Relaxed structures: Pm-3m K3OI(100) on Fd-3m Si(100)

1 cell of K3OI(100) on 2 of Si(100), with [001] along [001]; the film is strained by +3.3% and +3.3% in the plane and −1.1% along its normal. The learned potential PET-MAD placed the film on the substrate, for up to three pairs of terminations. DFT then relaxed up to 6 Å on each side of the interface, with the rest of the substrate held and the rest of the film rigid, and the same atoms of each slab alone.

The interface (4 H, 4 I, 12 K, 4 O and 34 Si atoms), relaxed in r2SCAN+rVV10:
58
Lattice="3.8403 3.8403 0 -3.8403 3.8403 0 0 0 56" pbc="T T F"
H -1.918 5.5 6.597
H 1.923 5.5 6.597
H -1.926 3.691 7.747
H 1.915 3.691 7.747
Si -1.92 2.223 7.971
Si 1.92 2.223 7.971
Si -0.001 1.895 9.262
Si -0.001 5.736 9.262
Si 0 3.818 10.618
Si 0 7.658 10.618
Si -1.921 3.842 11.974
Si 1.92 3.842 11.974
Si -1.92 1.92 13.329
Si 1.92 1.92 13.329
Si 0 1.92 14.687
Si 0 5.76 14.687
Si 0 0 16.044
Si 0 3.84 16.044
Si -1.92 3.84 17.402
Si 1.92 3.84 17.402
Si -1.92 1.92 18.76
Si 1.92 1.92 18.76
Si 0 1.92 20.118
Si 0 5.76 20.118
Si 0 0 21.475
Si 0 3.84 21.475
Si -1.92 3.84 22.833
Si 1.92 3.84 22.833
Si -1.92 1.92 24.191
Si 1.92 1.92 24.191
Si -0.004 1.918 25.5
Si 0.003 5.759 25.6
Si 0.009 0.069 26.91
Si 0.009 3.767 26.909
Si -1.913 3.815 28.282
Si 1.927 3.859 28.283
Si -1.226 5.756 29.555
Si 1.334 5.757 29.594
O -1.699 5.756 31.157
K -0.002 0.314 31.263
K 0 3.519 31.267
K -1.496 5.748 33.929
I -1.529 1.905 34.117
K -3.437 3.825 36.499
K 0.4 3.824 36.499
O -1.518 5.746 36.499
I -1.516 1.905 39.098
K -1.518 5.745 39.098
K -3.437 3.825 41.698
K 0.4 3.824 41.697
O -1.518 5.746 41.698
I -1.516 1.905 44.297
K -1.518 5.745 44.297
K -3.435 3.824 46.853
K 0.412 3.824 46.856
O -1.515 5.747 46.92
I -1.512 1.905 49.263
K -1.514 5.739 49.41

The strained slab of Pm-3m K3OI(100) alone (4 I, 12 K and 4 O atoms), relaxed in r2SCAN+rVV10:
20
Lattice="3.8403 3.8403 0 -3.8403 3.8403 0 0 0 32" pbc="T T F"
K -3.538 3.812 6.91
K 0.297 3.811 6.915
O -1.622 5.732 7.043
I -1.62 1.895 9.523
K -1.624 5.735 9.583
K -3.542 3.817 12.173
K 0.295 3.817 12.173
O -1.623 5.739 12.173
I -1.621 1.898 14.772
K -1.623 5.738 14.772
K -3.542 3.817 17.372
K 0.295 3.817 17.371
O -1.623 5.739 17.372
I -1.621 1.898 19.971
K -1.623 5.738 19.971
K -3.54 3.817 22.527
K 0.308 3.817 22.53
O -1.619 5.739 22.594
I -1.617 1.897 24.937
K -1.618 5.732 25.084
